Relaxed structures from a DFT study of P on In's site near the interface of HfO2 on In-terminated InP(001)

They can include metastable forms and reference structures, such as a clean host or a free molecule. Learned potentials proposed many of the starting structures, and made any amorphous part.

A periodic cell (H2Hf40In47O91P41, charge -1, net moment 1 μB), relaxed in r2SCAN:
221
Lattice="11.8136 0 0 0 11.8136 0 -0.8021 0.7051 27.9106" pbc="T T T"
In 9.098 5.632 0.176
In 5.255 9.272 0.228
O 1.415 1.491 0.259
In 11.666 8.856 0.265
H 9.79 10.508 0.521
In 8.834 0.197 0.643
In 11.577 3.154 0.55
In 2.769 0.11 1.2
P 7.148 4.523 1.504
P 1.352 4.843 1.59
P 10.043 7.498 1.644
P 4.016 7.569 1.632
P 6.963 10.556 1.685
P 4.352 1.924 1.847
P 1.062 10.348 2.019
P 10.099 1.798 2.103
In 5.653 6.089 2.987
In 8.49 9.036 3.075
In 2.674 3.368 3.188
In 11.588 6.087 3.165
In 5.671 0.222 3.287
In 8.467 3.249 3.328
In 11.526 0.194 3.434
In 2.678 8.923 3.356
P 7.059 7.546 4.588
P 1.287 1.761 4.683
P 4.218 4.735 4.67
P 10.042 4.708 4.693
P 4.139 10.545 4.704
P 9.962 10.457 4.682
P 7.094 1.69 4.791
P 1.161 7.51 4.784
In 11.535 3.2 6.134
In 5.62 9.03 6.137
In 8.588 0.168 6.202
In 2.704 0.254 6.18
In 5.598 3.207 6.193
In 2.714 6.109 6.23
In 8.531 6.135 6.157
In 11.492 9.054 6.176
P 10.074 1.699 7.605
P 10.014 7.579 7.628
P 7.093 10.494 7.629
P 1.19 10.574 7.586
P 4.142 1.738 7.676
P 1.182 4.655 7.659
P 7.082 4.656 7.681
P 4.159 7.61 7.701
In -0.222 0.272 9.083
In 8.588 3.146 9.115
In 11.483 6.132 9.129
In 8.55 9.008 9.128
In 2.639 9.126 9.123
In 5.644 12.022 9.065
In 2.657 3.219 9.159
In 5.621 6.124 9.213
P 10.195 10.448 10.464
P 4.166 10.588 10.546
P 7.152 1.597 10.572
P 1.221 1.716 10.619
P 10.053 4.617 10.59
P 0.998 7.78 10.606
P 4.011 4.758 10.679
P 7.171 7.53 10.685
P 11.306 8.99 11.77
In 5.558 3.117 11.92
In 5.619 9.078 11.995
In 8.666 11.846 12.035
In -0.221 3.241 12.095
In 2.699 12.031 12.07
In 8.667 6.024 12.231
In 2.421 6.268 12.255
P 10.065 1.646 13.426
P 7.012 4.482 13.443
P 1.329 10.446 13.415
P 4.123 7.739 13.539
P 7.144 10.418 13.536
P 4.237 1.65 13.555
P 0.979 4.76 13.743
P 10.146 7.244 13.837
In 2.871 3.425 14.691
In -0.371 11.775 14.66
In 8.33 2.828 14.84
In 5.611 6.102 14.765
In 8.49 8.758 14.979
In 5.848 12.052 14.99
In 2.967 9.461 15.057
O 10.156 10.2 15.206
O 3.974 5.076 15.603
In 10.895 5.965 15.858
O 7.05 7.113 15.917
O 7.226 1.447 15.958
O 9.466 4.18 15.963
O 4.537 10.655 15.994
H 2.235 8.966 16.542
O 2.488 3.057 16.753
O -0.45 7.931 16.809
O -0.218 11.827 16.762
Hf 10.684 9.855 17.065
O 0.88 5.62 17.159
O 8.589 9.031 17.175
Hf 3.05 5.079 17.404
O 5.039 1.154 17.664
O 6.939 3.59 17.728
Hf 8.866 4.046 17.839
O 6.801 11.223 17.824
O 2.954 7.08 17.855
Hf 7.146 7.379 17.883
Hf 4.82 10.856 17.938
O 9.081 2.017 17.976
O -0.022 2.8 18.015
O 10.188 5.733 17.979
Hf 7.073 1.491 18.179
Hf 3.346 2.003 18.223
Hf 0.939 7.54 18.247
O 4.334 3.857 18.349
O 5.773 8.791 18.252
O 0.589 9.547 18.347
Hf 10.917 1.064 18.377
O 5.441 6.307 18.422
O 9.742 11.113 18.364
O 2.898 11.767 18.396
Hf 0.024 4.536 18.842
O 7.792 5.574 18.983
Hf 8.094 10.147 19.031
O 1.999 4.839 19.224
Hf 4.207 7.666 19.413
O 8.462 7.958 19.419
Hf 5.926 4.539 19.468
O 3.963 9.773 19.534
O 0.432 11.895 19.627
O 9.89 4.113 19.653
Hf 1.851 10.433 19.668
O 6.272 2.57 19.881
O -0.248 6.849 19.906
O 7.711 12.251 19.937
Hf 9.471 6.312 20.029
O 2.121 8.173 19.962
O 3.045 2.45 20.146
O 10.384 1.492 20.554
O 4.107 5.551 20.556
O 6.773 9.795 20.634
O 9.486 10.084 20.627
O 4.991 12.097 20.691
O 0.28 4.057 20.836
Hf 2.294 4.299 21.173
Hf 10.922 11.454 21.243
O 0.522 9.88 21.347
Hf 6.76 1.388 21.429
O 4.815 7.973 21.378
Hf 4.946 10.204 21.43
Hf 10.224 3.276 21.519
O 6.457 4.981 21.517
O 2.811 11.082 21.488
Hf 0.947 7.779 21.718
Hf 3.381 1.248 21.752
O 9.28 5.208 21.764
O 8.225 2.731 22.082
Hf 8.185 9.884 22.125
O 1.978 2.67 22.323
O 1.807 5.975 22.37
Hf 4.972 6.124 22.351
O 4.992 2.105 22.537
O 8.175 7.963 22.51
O 6.695 11.388 22.623
O 0.415 12.246 22.599
O 9.64 11.236 22.839
O -0.5 7.717 22.957
O 2.267 8.738 22.99
O 3.882 4.522 23.158
Hf 7.827 4.616 23.173
Hf 1.612 10.666 23.246
O -0.625 3.4 23.343
O 4.575 10.189 23.413
O 2.72 0.738 23.741
Hf 0.76 2.016 23.875
O 6.486 6.066 23.874
O 4.004 6.81 24.145
O 6.547 3.257 24.34
O 9.047 5.959 24.321
O 8.035 9.844 24.261
O -0.087 10.032 24.287
Hf 4.621 2.997 24.415
Hf 2.182 5.676 24.427
Hf 8.022 7.755 24.499
O 8.933 3.44 24.614
Hf 6.228 10.851 24.612
O 1.99 3.617 24.708
O 10.815 0.956 24.762
O 0.151 5.927 24.822
O 5.973 8.505 24.762
Hf 3.697 8.812 24.792
Hf 9.861 10.813 24.807
O 5.216 0.892 24.938
Hf -0.135 8.061 24.927
O 2.414 10.378 25.123
Hf 10.398 4.689 25.158
O 1.938 7.614 25.303
O 7.932 11.997 25.311
O 9.775 8.584 25.402
Hf 7.799 2.123 25.621
Hf 5.463 6.555 25.72
O 1.37 1.289 25.838
Hf 3.386 12.095 25.755
O 4.994 4.617 25.983
O 4.79 10.435 26.085
O -0.218 3.381 26.221
O 3.683 2.393 26.345
O 7.302 6.932 26.397
Hf -0.615 1.186 26.666
Hf 1.823 3.285 26.7
O 2.274 5.239 26.672
O 4.161 7.799 26.656
O 10.678 11.066 26.738
O 9.366 1.945 26.978
O 9.705 5.124 27.099
O 0.186 8.23 27.081
O 6.734 2.262 27.312
In 1.972 7.168 27.528
O 3.113 11.604 27.72
In 5.125 3.479 27.817

A periodic cell (H2Hf40In47O91P41, charge -1, net moment 1 μB), relaxed in r2SCAN:
221
Lattice="11.8136 0 0 0 11.8136 0 -0.8021 0.7051 27.9106" pbc="T T T"
O 1.326 1.614 0.236
In 9.149 5.589 0.161
In 11.67 8.835 0.243
In 5.27 9.276 0.247
H 9.732 10.501 0.441
In 8.819 0.197 0.613
In 11.568 3.157 0.735
In 2.729 0.144 1.148
P 7.157 4.521 1.491
P 1.349 4.88 1.648
P 10.037 7.494 1.631
P 4.011 7.567 1.629
P 6.957 10.573 1.704
P 4.311 1.941 1.831
P 1.041 10.374 1.986
P 10.043 1.757 2.149
In 5.652 6.09 2.981
In 8.481 9.036 3.074
In 2.666 3.379 3.219
In 11.57 6.118 3.198
In 5.632 0.236 3.28
In 8.432 3.253 3.347
In 2.663 8.947 3.33
In 11.514 0.179 3.461
P 7.05 7.548 4.587
P 1.271 1.761 4.694
P 4.221 4.746 4.681
P 10.023 4.712 4.698
P 9.948 10.444 4.696
P 4.118 10.552 4.702
P 7.057 1.691 4.798
P 1.157 7.545 4.789
In 11.519 3.206 6.14
In 5.606 9.036 6.131
In 8.568 0.172 6.199
In 2.689 0.256 6.189
In 5.583 3.214 6.212
In 2.706 6.126 6.227
In 8.516 6.138 6.166
In 11.483 9.061 6.2
P 10.057 1.703 7.604
P 10.003 7.579 7.637
P 7.079 10.496 7.628
P 1.178 10.583 7.603
P 4.125 1.741 7.685
P 1.173 4.666 7.653
P 7.071 4.663 7.693
P 4.15 7.619 7.703
In -0.238 0.283 9.091
In 8.578 3.15 9.122
In 11.476 6.135 9.134
In 8.539 9.015 9.131
In 2.63 9.13 9.132
In 5.633 12.025 9.068
In 2.643 3.229 9.161
In 5.608 6.133 9.221
P 10.182 10.455 10.469
P 4.158 10.593 10.55
P 7.14 1.601 10.574
P 1.21 1.726 10.623
P 10.046 4.619 10.592
P 0.989 7.783 10.613
P 3.999 4.765 10.683
P 7.162 7.537 10.689
P 11.295 8.996 11.774
In 5.547 3.122 11.923
In 5.611 9.085 12
In 8.654 11.852 12.038
In -0.229 3.247 12.103
In 2.689 12.037 12.072
In 8.662 6.03 12.231
In 2.413 6.274 12.263
P 10.059 1.648 13.426
P 7.006 4.487 13.439
P 1.321 10.449 13.412
P 4.116 7.745 13.542
P 7.136 10.424 13.54
P 4.228 1.654 13.558
P 0.973 4.764 13.751
P 10.144 7.253 13.831
In 2.867 3.43 14.699
In -0.375 11.78 14.661
In 8.324 2.832 14.835
In 5.611 6.11 14.764
In 8.489 8.765 14.978
In 5.839 12.056 14.996
In 2.96 9.468 15.059
O 10.153 10.204 15.205
O 3.978 5.078 15.599
In 10.908 5.973 15.849
O 9.469 4.185 15.946
O 7.052 7.126 15.907
O 7.221 1.452 15.954
O 4.53 10.657 16.002
H 2.218 8.967 16.536
O 2.495 3.065 16.759
O -0.44 7.938 16.802
O -0.21 11.825 16.762
Hf 10.688 9.859 17.063
O 0.896 5.629 17.151
O 8.591 9.031 17.172
Hf 3.069 5.091 17.408
O 5.04 1.158 17.665
O 6.946 3.594 17.72
Hf 8.873 4.051 17.823
O 6.803 11.227 17.821
O 2.961 7.093 17.854
Hf 7.155 7.387 17.875
Hf 4.821 10.862 17.945
O 9.085 2.021 17.968
O -0.018 2.797 18.007
O 10.199 5.737 17.96
Hf 7.077 1.496 18.176
Hf 3.349 2.01 18.23
Hf 0.945 7.546 18.244
O 5.783 8.796 18.261
Hf 10.919 1.063 18.38
O 4.344 3.857 18.351
O 5.443 6.307 18.396
O 0.592 9.551 18.351
O 9.739 11.117 18.353
O 2.901 11.773 18.406
Hf 0.036 4.538 18.825
O 7.801 5.582 18.965
Hf 8.096 10.153 19.033
O 2.011 4.841 19.217
Hf 4.216 7.665 19.413
O 8.468 7.964 19.418
Hf 5.938 4.547 19.456
O 3.966 9.777 19.539
O 9.899 4.12 19.632
O 0.437 11.897 19.633
Hf 1.855 10.436 19.675
O 6.273 2.576 19.875
O -0.242 6.852 19.899
O 7.707 12.257 19.933
Hf 9.48 6.316 20.019
O 2.125 8.176 19.965
O 3.048 2.458 20.154
O 10.382 1.485 20.541
O 4.119 5.583 20.533
O 6.779 9.803 20.639
O 9.49 10.104 20.626
O 4.986 12.101 20.697
O 0.287 4.059 20.816
Hf 2.297 4.295 21.169
Hf 10.935 11.464 21.26
Hf 6.751 1.39 21.425
O 4.827 7.984 21.378
O 0.526 9.885 21.357
Hf 4.951 10.207 21.435
Hf 10.222 3.275 21.492
O 6.469 4.983 21.501
O 2.813 11.081 21.504
O 9.278 5.209 21.746
Hf 0.959 7.785 21.719
Hf 3.365 1.25 21.764
O 8.224 2.729 22.075
Hf 8.193 9.887 22.127
O 1.961 2.674 22.329
Hf 4.994 6.128 22.334
O 1.808 5.975 22.371
O 4.982 2.1 22.543
O 8.195 7.963 22.507
O 6.704 11.393 22.63
O 0.42 12.259 22.626
O 9.648 11.225 22.846
O -0.495 7.704 22.952
O 2.273 8.742 22.994
O 3.898 4.531 23.105
Hf 7.84 4.607 23.167
O -0.626 3.395 23.284
Hf 1.612 10.675 23.264
O 4.597 10.174 23.423
O 2.726 0.748 23.763
Hf 0.749 2.054 23.921
O 6.507 6.066 23.863
O 4.021 6.804 24.134
O 6.533 3.269 24.343
O 9.077 5.937 24.318
O 8.043 9.833 24.268
O -0.077 10.009 24.298
Hf 4.589 2.994 24.408
Hf 2.215 5.662 24.407
Hf 8.042 7.737 24.49
O 8.938 3.427 24.605
Hf 6.24 10.854 24.621
O 2.157 3.582 24.696
O 10.824 0.914 24.753
O 0.175 5.891 24.811
O 5.992 8.484 24.783
Hf 3.71 8.803 24.791
Hf 9.872 10.794 24.812
O 5.229 0.89 24.948
Hf -0.126 8.031 24.916
O 2.431 10.364 25.131
Hf 10.423 4.651 25.16
O 1.951 7.593 25.291
O 7.94 11.998 25.316
O 9.787 8.558 25.406
Hf 7.783 2.126 25.604
Hf 5.484 6.55 25.714
Hf 3.396 12.081 25.774
O 1.418 1.216 25.915
O -0.095 3.228 25.9
O 4.957 4.623 25.965
O 4.807 10.421 26.1
O 3.709 2.376 26.384
O 7.337 6.873 26.39
Hf -0.626 1.192 26.649
Hf 1.844 3.265 26.685
O 2.227 5.221 26.693
O 4.165 7.771 26.654
O 10.67 11.064 26.744
O 9.376 1.979 26.963
O 9.805 5.047 27.125
O 0.2 8.212 27.074
O 6.739 2.272 27.311
In 1.996 7.168 27.509
O 3.129 11.597 27.749
In 5.122 3.485 27.806

A periodic cell (H2Hf40In47O91P41, charge -2), relaxed in r2SCAN:
221
Lattice="11.8136 0 0 0 11.8136 0 -0.8021 0.7051 27.9106" pbc="T T T"
O 1.32 1.614 0.236
In 9.143 5.586 0.169
In 11.652 8.818 0.226
In 5.26 9.266 0.25
H 9.616 10.477 0.283
In 8.771 0.175 0.604
In 11.539 3.134 0.736
In 2.715 0.132 1.151
P 7.144 4.517 1.484
P 1.317 4.866 1.645
P 10.015 7.499 1.631
P 3.988 7.56 1.628
P 6.925 10.563 1.729
P 4.291 1.939 1.823
P 1.009 10.364 1.963
P 10.01 1.723 2.139
In 5.626 6.075 2.983
In 8.448 9.024 3.099
In 2.636 3.366 3.219
In 11.542 6.11 3.2
In 5.595 0.232 3.295
In 8.407 3.233 3.342
In 2.616 8.932 3.322
In 11.486 0.154 3.461
P 7.007 7.535 4.592
P 1.243 1.737 4.679
P 4.193 4.734 4.675
P 9.991 4.698 4.686
P 9.922 10.431 4.707
P 4.056 10.547 4.683
P 7.027 1.688 4.798
P 1.123 7.534 4.793
In 11.49 3.181 6.124
In 5.529 9.026 6.12
In 2.646 0.24 6.205
In 8.53 0.162 6.207
In 5.551 3.206 6.221
In 2.675 6.108 6.232
In 8.486 6.125 6.166
In 11.45 9.046 6.226
P 10.03 1.693 7.598
P 1.155 4.619 7.628
P 9.968 7.554 7.638
P 6.997 10.494 7.585
P 1.144 10.574 7.623
P 4.089 1.733 7.685
P 7.034 4.66 7.695
P 4.083 7.623 7.713
In 11.537 0.276 9.12
In 8.552 3.143 9.118
In 11.475 6.109 9.117
In 8.472 9.016 9.084
In 5.594 12.016 9.07
In 2.616 3.217 9.181
In 5.556 6.135 9.22
In 2.555 9.111 9.2
P 10.088 10.43 10.392
P 7.109 1.604 10.565
P 1.204 1.699 10.65
P 10.04 4.599 10.576
P 0.86 7.766 10.628
P 4.125 10.593 10.563
P 3.951 4.784 10.697
P 7.115 7.543 10.667
P 10.981 8.81 11.639
In 5.551 3.168 11.908
In 5.574 9.077 12.009
In 8.653 11.844 11.993
In -0.247 3.233 12.107
In 2.69 12.029 12.14
In 8.698 6.09 12.171
In 2.351 6.335 12.284
P 10.057 1.615 13.421
P 7.042 4.519 13.41
P 4.266 1.686 13.545
P 1.369 10.403 13.461
P 7.145 10.418 13.513
P 4.09 7.761 13.587
P 0.967 4.749 13.762
P 10.176 7.253 13.819
In -0.327 11.756 14.638
In 2.884 3.434 14.691
In 5.624 6.119 14.735
In 8.335 2.841 14.808
In 8.516 8.773 14.954
In 5.887 12.079 14.959
In 2.992 9.557 15.124
O 10.15 10.222 15.214
O 4.002 5.077 15.602
In 10.946 5.965 15.829
O 9.485 4.174 15.94
O 7.067 7.13 15.901
O 7.244 1.467 15.963
O 4.616 10.704 16.005
H 2.415 9.068 16.69
O 2.522 3.062 16.761
O -0.382 7.955 16.781
O -0.202 11.823 16.764
Hf 10.701 9.862 17.059
O 0.925 5.63 17.159
O 8.616 9.032 17.175
Hf 3.089 5.087 17.402
O 5.071 1.168 17.7
O 6.97 3.596 17.732
Hf 8.9 4.052 17.814
O 6.839 11.234 17.841
O 2.984 7.08 17.869
Hf 7.178 7.392 17.863
Hf 4.857 10.872 17.948
O 9.113 2.023 17.979
O 0.006 2.799 18.008
O 10.228 5.741 17.956
Hf 7.106 1.5 18.183
Hf 3.373 2.015 18.236
Hf 0.97 7.556 18.241
O 5.808 8.803 18.259
Hf 10.946 1.061 18.371
O 4.37 3.863 18.355
O 5.473 6.317 18.409
O 0.589 9.556 18.379
O 9.766 11.115 18.374
O 2.924 11.779 18.405
Hf 0.062 4.54 18.823
O 7.829 5.588 18.953
Hf 8.124 10.146 19.038
O 2.036 4.82 19.218
Hf 4.242 7.673 19.413
O 8.492 7.965 19.419
Hf 5.967 4.55 19.45
O 3.993 9.784 19.545
O 9.923 4.125 19.629
O 0.463 11.91 19.641
Hf 1.878 10.443 19.668
O 6.298 2.583 19.887
O -0.214 6.858 19.894
Hf 9.506 6.317 20.006
O 2.15 8.187 19.967
O 7.734 12.263 19.954
O 3.071 2.46 20.163
O 10.401 1.491 20.549
O 4.131 5.59 20.54
O 6.796 9.806 20.641
O 9.509 10.094 20.64
O 5.005 12.109 20.707
O 0.305 4.07 20.82
Hf 2.315 4.298 21.169
Hf 10.95 11.468 21.255
Hf 6.772 1.397 21.431
O 4.845 7.989 21.384
O 0.545 9.891 21.362
Hf 4.968 10.213 21.437
Hf 10.241 3.28 21.488
O 6.487 4.994 21.5
O 2.83 11.085 21.506
O 9.294 5.22 21.741
Hf 0.977 7.791 21.713
Hf 3.382 1.254 21.77
O 8.241 2.741 22.078
Hf 8.204 9.894 22.133
O 1.976 2.676 22.333
Hf 5.007 6.133 22.334
O 1.824 5.98 22.373
O 8.197 7.972 22.517
O 4.996 2.107 22.552
O 6.712 11.394 22.635
O 0.43 12.261 22.628
O 9.659 11.235 22.846
O -0.481 7.708 22.943
O 2.285 8.744 22.998
O 3.911 4.536 23.111
Hf 7.857 4.619 23.161
O -0.609 3.399 23.281
Hf 1.624 10.68 23.261
O 4.606 10.179 23.427
O 2.732 0.747 23.767
Hf 0.76 2.059 23.921
O 6.52 6.07 23.867
O 4.032 6.809 24.136
O 6.549 3.276 24.348
O 9.092 5.948 24.318
O 8.052 9.842 24.278
O -0.067 10.015 24.297
Hf 4.604 2.999 24.414
Hf 2.228 5.663 24.407
Hf 8.05 7.745 24.496
O 8.956 3.438 24.596
Hf 6.247 10.863 24.624
O 2.17 3.585 24.701
O 10.833 0.92 24.753
O 0.187 5.894 24.808
O 6.001 8.489 24.786
Hf 3.72 8.806 24.794
Hf 9.883 10.803 24.809
O 5.229 0.892 24.948
Hf -0.115 8.034 24.906
O 2.438 10.365 25.133
Hf 10.433 4.66 25.167
O 1.96 7.594 25.295
O 7.949 12.02 25.295
O 9.8 8.564 25.405
Hf 7.807 2.142 25.606
Hf 5.492 6.553 25.715
Hf 3.4 12.082 25.778
O 1.425 1.22 25.919
O -0.084 3.233 25.897
O 4.962 4.626 25.964
O 4.814 10.426 26.105
O 3.715 2.377 26.388
O 7.345 6.876 26.392
Hf -0.621 1.197 26.65
Hf 1.849 3.265 26.692
O 2.234 5.221 26.698
O 4.178 7.777 26.656
O 10.671 11.07 26.745
O 9.393 2.003 26.964
O 9.798 5.047 27.124
O 0.194 8.202 27.066
O 6.737 2.268 27.303
In 1.988 7.162 27.513
In 5.12 3.483 27.808
O 3.123 11.592 27.751

A periodic cell (H2Hf40In47O91P41, charge +2), relaxed in r2SCAN:
221
Lattice="11.8136 0 0 0 11.8136 0 -0.8021 0.7051 27.9106" pbc="T T T"
H 9.428 10.514 0.016
O 1.336 1.642 0.194
In 9.118 5.628 0.207
In 11.678 8.845 0.227
In 5.268 9.26 0.227
In 8.674 0.156 0.607
In 11.492 3.081 0.749
In 2.719 0.141 1.122
P 7.132 4.509 1.517
P 3.991 7.561 1.645
P 1.278 4.821 1.663
P 10.02 7.534 1.653
P 6.885 10.536 1.794
P 4.294 1.921 1.859
P 1.028 10.377 1.996
P 9.96 1.667 2.149
In 5.596 6.057 3.014
In 8.418 8.998 3.139
In 2.598 3.324 3.232
In 11.525 6.096 3.204
In 5.546 0.205 3.348
In 8.39 3.202 3.369
In 2.625 8.925 3.353
In 11.453 0.131 3.484
P 1.195 1.708 4.748
P 4.143 4.706 4.708
P 9.96 4.701 4.73
P 6.972 7.518 4.667
P 6.994 1.662 4.844
P 1.095 7.531 4.815
P 9.891 10.404 4.754
P 4.063 10.499 4.806
In 5.497 3.173 6.233
In 11.441 3.176 6.157
In 2.633 6.097 6.233
In 8.452 6.114 6.221
In 11.422 9.025 6.249
In 8.476 11.93 6.228
In 2.574 0.173 6.256
In 5.546 8.988 6.261
P 9.937 1.681 7.621
P 4.041 1.672 7.713
P 1.106 4.636 7.685
P 6.964 4.647 7.729
P 9.955 7.559 7.739
P 1.054 10.529 7.747
P 3.998 7.578 7.811
P 7.077 10.44 7.783
In 11.427 0.31 9.123
In 8.414 3.078 9.119
In 5.49 11.93 9.109
In 2.589 3.193 9.153
In 11.385 6.036 9.174
In 5.513 6.102 9.257
In 2.419 9.004 9.288
In 8.586 8.988 9.319
P 6.934 1.574 10.6
P 1.077 1.771 10.63
P 9.931 4.511 10.57
P 4.019 10.462 10.635
P 3.983 4.629 10.737
P 7.018 7.567 10.751
P 10.161 10.659 10.807
P 0.923 7.463 10.892
In 2.445 11.93 11.935
In 5.364 2.951 12.054
In -0.336 3.26 12.144
In 8.514 5.956 12.066
In 8.412 11.992 12.113
In 5.516 9.09 12.172
In 2.495 6.033 12.326
P -0.023 10.377 12.327
P 0.132 8.267 12.863
P 6.929 4.439 13.409
P 9.889 1.759 13.451
P 10.032 7.285 13.643
P 3.937 1.439 13.687
P 4.04 7.656 13.658
P 6.99 10.5 13.662
P 0.889 4.707 13.83
In 11.085 11.735 14.549
In 2.74 3.363 14.814
In 5.638 6.066 14.764
In 8.223 2.914 14.911
In 8.372 8.836 15.001
O 10.153 10.023 15.184
In 5.662 12.028 15.242
O 3.983 5.012 15.557
H 1.611 9.676 15.579
In 11.064 5.971 15.746
In 3.14 8.871 15.692
O 7.1 7.153 15.838
O 7.209 1.428 15.928
O 9.468 4.351 15.855
O 4.493 10.415 16.262
O -0.2 11.775 16.589
O -0.355 7.883 16.73
O 2.52 3.164 16.884
Hf 10.816 9.814 17.035
O 1.042 5.639 17.064
O 8.598 8.965 17.153
Hf 3.265 5.196 17.42
O 5.089 1.144 17.533
O 3.017 7.443 17.49
O 7.034 3.608 17.645
O 9.147 2.036 17.847
Hf 8.962 4.089 17.759
Hf 7.199 7.393 17.848
O 6.867 11.227 17.806
O 0.007 2.778 17.897
O 10.354 5.733 17.883
Hf 7.149 1.512 18.134
Hf 4.897 10.888 18.138
Hf 3.435 2.032 18.234
O 5.338 6.261 18.226
Hf 0.991 7.458 18.246
O 0.763 9.492 18.23
Hf 10.954 1.043 18.295
O 9.813 11.065 18.264
O 4.426 3.858 18.352
O 5.857 8.76 18.363
O 2.968 11.814 18.478
Hf 0.145 4.511 18.722
O 7.842 5.612 18.879
Hf 8.159 10.134 19.017
O 2.074 5.203 19.193
Hf 6.017 4.569 19.429
O 8.51 7.958 19.397
Hf 4.254 7.659 19.451
O 0.453 11.844 19.522
O 9.983 4.163 19.558
O 3.978 9.751 19.583
Hf 1.895 10.428 19.665
O 6.324 2.599 19.807
O -0.237 6.92 19.917
O 2.205 8.07 19.916
O 7.788 12.298 19.883
Hf 9.563 6.324 19.996
O 3.094 2.538 20.12
O 10.447 1.484 20.422
O 4.234 5.636 20.489
O 6.832 9.846 20.611
O 9.534 10.12 20.59
O 5.04 12.093 20.552
O 0.413 4.02 20.674
Hf 2.381 4.359 21.145
Hf 10.983 11.483 21.218
O 0.582 9.888 21.289
Hf 6.814 1.418 21.381
Hf 10.285 3.27 21.416
O 4.912 8.01 21.353
Hf 5.009 10.24 21.446
O 6.555 5.004 21.457
O 2.872 11.112 21.485
Hf 3.399 1.289 21.73
O 9.364 5.223 21.699
Hf 0.995 7.794 21.712
O 8.3 2.741 22.001
Hf 8.234 9.918 22.115
O 2.042 2.724 22.297
Hf 5.084 6.14 22.341
O 1.837 5.979 22.355
O 5.044 2.085 22.483
O 8.225 8.001 22.505
O 6.722 11.431 22.578
O 0.473 12.279 22.56
O 9.702 11.234 22.807
O -0.442 7.729 22.948
O 3.982 4.535 23.017
O 2.329 8.77 22.953
O -0.548 3.358 23.14
Hf 7.929 4.633 23.143
Hf 1.663 10.701 23.247
O 4.659 10.201 23.42
O 2.755 0.77 23.726
O 6.564 6.056 23.848
Hf 0.797 2.087 23.873
O 4.052 6.801 24.122
O 6.619 3.273 24.297
O 9.125 5.983 24.301
O 8.049 9.884 24.259
O -0.032 10.047 24.279
Hf 4.664 3.017 24.387
Hf 2.233 5.691 24.41
Hf 8.067 7.777 24.489
O 9.043 3.477 24.55
Hf 6.27 10.947 24.608
O 10.871 0.927 24.714
O 2.229 3.615 24.665
O 0.198 5.926 24.824
O 6.011 8.451 24.758
Hf 3.767 8.816 24.775
Hf 9.905 10.833 24.791
O 5.228 0.937 24.907
Hf -0.091 8.076 24.914
O 2.488 10.385 25.101
O 7.992 12.102 25.214
Hf 10.431 4.736 25.252
O 1.986 7.631 25.278
O 9.817 8.614 25.384
Hf 7.895 2.201 25.607
Hf 5.519 6.561 25.714
O -0.043 3.257 25.799
Hf 3.413 12.11 25.766
O 1.458 1.24 25.895
O 5.011 4.614 25.923
O 4.87 10.461 26.089
O 3.737 2.402 26.39
O 7.371 6.882 26.387
Hf -0.588 1.225 26.608
Hf 1.867 3.29 26.652
O 2.259 5.251 26.673
O 4.203 7.801 26.653
O 10.673 11.105 26.748
O 9.47 2.11 26.957
O 0.213 8.223 27.069
O 9.788 5.087 27.164
O 6.758 2.278 27.278
In 2.015 7.187 27.503
O 3.13 11.589 27.729
In 5.13 3.481 27.796
